Relaxed structures: Pnma SrTa2O6(100) on Pnma CaSnO3(001)

1 cell of SrTa2O6(100) on 1 of CaSnO3(001), with [001] along [100]; the film is strained by +3.5% and +1.3% in the plane and −1.2% along its normal. The learned potential PET-MAD placed the film on the substrate, for up to three pairs of terminations. DFT then relaxed up to 6 Å on each side of the interface, with the rest of the substrate held and the rest of the film rigid, and the same atoms of each slab alone.

The interface (14 Ca, 90 O, 14 Sn, 8 Sr and 16 Ta atoms), relaxed in r2SCAN+rVV10:
142
Lattice="5.6828 0 0 0 7.8854 0 0 0 53.76" pbc="T T F"
O 1.856 0.077 6.728
O 1.857 3.865 6.728
O 5.346 5.914 6.942
Ca 2.968 5.916 7.208
Ca 2.935 1.973 7.478
O 5.314 1.972 7.739
Sn 0.146 4.022 7.672
Sn 0.145 7.806 7.67
O 3.999 4.301 8.656
O 4.001 7.527 8.655
O 1.009 4.285 9.467
O 1.01 7.541 9.466
O 2.567 1.97 9.749
Sn 2.828 3.944 10.342
Sn 2.829 7.883 10.341
Ca 0.265 1.972 10.437
Ca 5.336 5.914 10.355
O 3.052 5.915 10.915
O 4.504 0.44 11.468
O 4.503 3.503 11.469
O 1.7 0.425 12.036
O 1.7 3.517 12.036
O 0.218 5.914 12.553
Ca 3.147 1.971 13.045
Sn 0 0 13.122
Sn 0 3.943 13.122
Ca 2.535 5.914 13.2
O 5.465 1.971 13.692
O 3.982 4.368 14.209
O 3.982 7.46 14.209
O 1.141 4.368 14.791
O 1.141 7.46 14.791
O 2.624 1.971 15.308
Ca 5.377 5.914 15.8
Sn 2.841 0 15.877
Sn 2.841 3.943 15.877
Ca 0.306 1.971 15.955
O 3.059 5.914 16.447
O 4.542 0.425 16.964
O 4.542 3.517 16.964
O 1.7 0.425 17.546
O 1.7 3.517 17.546
O 0.218 5.914 18.063
Sn 0 0 18.633
Ca 3.147 1.971 18.555
Sn 0 3.943 18.633
Ca 2.535 5.914 18.71
O 5.465 1.971 19.202
O 3.982 4.368 19.719
O 3.982 7.46 19.719
O 1.137 4.375 20.299
O 1.137 7.453 20.3
O 2.625 1.971 20.813
Sn 2.842 3.945 21.373
Ca 5.386 5.913 21.359
Sn 2.842 7.882 21.373
Ca 0.302 1.97 21.462
O 3.046 5.913 21.959
O 4.564 0.366 22.434
O 4.562 3.571 22.437
O 1.723 0.418 23.044
O 1.72 3.526 23.043
O 0.207 5.91 23.714
Sn 0.009 0.052 24.124
Ca 3.126 1.979 24.119
Sn 0.008 3.883 24.128
Ca 2.589 5.91 24.222
O 5.435 1.966 24.571
O 3.986 4.277 25.263
O 3.988 7.539 25.266
O 1.304 4.226 25.715
O 1.312 7.58 25.712
O 2.871 1.965 26.503
Sr 5.468 5.916 26.719
Ta 2.8 0.059 26.89
Ta 2.796 3.942 26.91
O 2.807 5.899 27.14
O 4.551 3.938 27.918
O 4.533 7.866 27.92
O 1.785 0.303 28.538
O 1.794 3.609 28.549
O 0.362 5.901 29.32
Ta 0.01 0.077 29.419
Ta 0.024 3.948 29.42
O 5.441 1.97 29.529
Sr 2.854 1.973 30.537
O 4.235 4.155 30.715
O 4.236 7.66 30.714
O 1.045 0.201 31.236
O 1.044 3.726 31.236
Sr 2.437 5.907 31.356
O 4.786 1.964 32.397
Ta 5.251 0.013 32.511
Ta 5.25 3.917 32.513
O 5.573 5.906 32.553
O 3.422 4.268 33.252
O 3.422 7.544 33.252
O 0.581 0.324 34.107
O 0.581 3.603 34.107
O 2.732 1.964 34.804
Ta 2.409 3.956 34.849
Ta 2.41 7.859 34.846
O 1.945 5.906 34.964
Sr 5.277 1.964 36.001
O 3.887 4.143 36.124
O 3.886 7.669 36.122
O 1.409 0.201 36.672
O 1.409 3.725 36.672
Sr 0.017 5.907 36.792
O 3.351 1.963 37.833
Ta 2.887 0.014 37.947
Ta 2.885 3.916 37.949
O 2.565 5.906 37.99
O 4.714 4.265 38.689
O 4.716 7.546 38.687
O 1.872 0.322 39.543
O 1.874 3.604 39.544
O 5.406 1.963 40.242
Ta 0.045 3.957 40.285
Ta 0.044 7.86 40.283
O 0.509 5.906 40.4
Sr 2.859 1.964 41.438
O 4.249 4.142 41.559
O 4.251 7.671 41.56
O 1.034 0.218 42.122
O 1.042 3.719 42.123
Sr 2.432 5.905 42.177
O 4.793 1.972 43.273
Ta 5.213 3.801 43.378
O 5.639 5.909 43.374
Ta 5.247 7.745 43.391
O 3.435 4.339 44.012
O 3.411 7.515 44.002
O 0.298 0.307 45.137
O 0.328 3.654 45.143
O 2.478 1.988 45.151
Ta 2.243 0.043 45.466
Ta 2.239 4.081 45.48
O 1.889 5.956 45.555
Sr 4.633 2 46.545
O 3.101 0.19 47.031
O 3.103 3.814 47.026

The strained slab of Pnma SrTa2O6(100) alone (48 O, 8 Sr and 16 Ta atoms), relaxed in r2SCAN+rVV10:
72
Lattice="5.6828 0 0 0 7.8854 0 0 0 34.56" pbc="T T F"
O 2.245 4.126 6.637
O 2.21 7.735 6.645
Sr 0.686 5.911 7.092
O 3.423 1.983 8.103
Ta 3.066 0.035 8.205
Ta 3.089 3.882 8.198
O 5.007 4.261 8.545
O 2.829 5.939 8.531
O 5.007 7.601 8.522
O 1.892 0.412 9.667
O 1.917 3.581 9.673
O 5.365 1.982 10.291
Ta 0.075 3.827 10.293
Ta 0.112 7.763 10.291
O 0.521 5.924 10.396
Sr 2.887 1.967 11.516
O 4.281 7.672 11.547
O 4.284 4.173 11.554
O 1.065 0.215 12.117
O 1.064 3.741 12.117
Sr 2.456 5.921 12.237
O 4.806 1.978 13.278
Ta 5.271 0.027 13.392
Ta 5.27 3.931 13.394
O 5.592 5.921 13.435
O 3.442 4.283 14.133
O 3.442 7.558 14.133
O 0.601 0.338 14.988
O 0.6 3.617 14.989
O 2.751 1.978 15.685
Ta 2.429 3.97 15.73
Ta 2.429 7.874 15.727
O 1.965 5.92 15.845
Sr 5.297 1.978 16.883
O 3.906 4.158 17.005
O 3.906 7.683 17.003
O 1.429 0.215 17.553
O 1.429 3.74 17.553
Sr 0.036 5.921 17.673
O 3.371 1.977 18.714
Ta 2.906 0.029 18.828
Ta 2.905 3.93 18.83
O 2.585 5.92 18.871
O 4.734 4.279 19.57
O 4.735 7.561 19.569
O 1.892 0.336 20.424
O 1.893 3.618 20.425
O 5.426 1.978 21.123
Ta 0.065 3.972 21.166
Ta 0.064 7.874 21.164
O 0.528 5.921 21.281
Sr 2.878 1.979 22.32
O 4.269 4.156 22.44
O 4.27 7.685 22.442
O 1.054 0.232 23.004
O 1.062 3.733 23.005
Sr 2.452 5.92 23.059
O 4.813 1.987 24.154
Ta 5.232 3.815 24.259
O 5.658 5.923 24.256
Ta 5.266 7.76 24.273
O 3.454 4.353 24.893
O 3.43 7.529 24.883
O 0.318 0.321 26.018
O 2.498 2.002 26.033
O 0.348 3.668 26.024
Ta 2.263 0.058 26.347
Ta 2.259 4.095 26.361
O 1.909 5.971 26.437
Sr 4.652 2.014 27.426
O 3.121 0.204 27.913
O 3.123 3.828 27.907
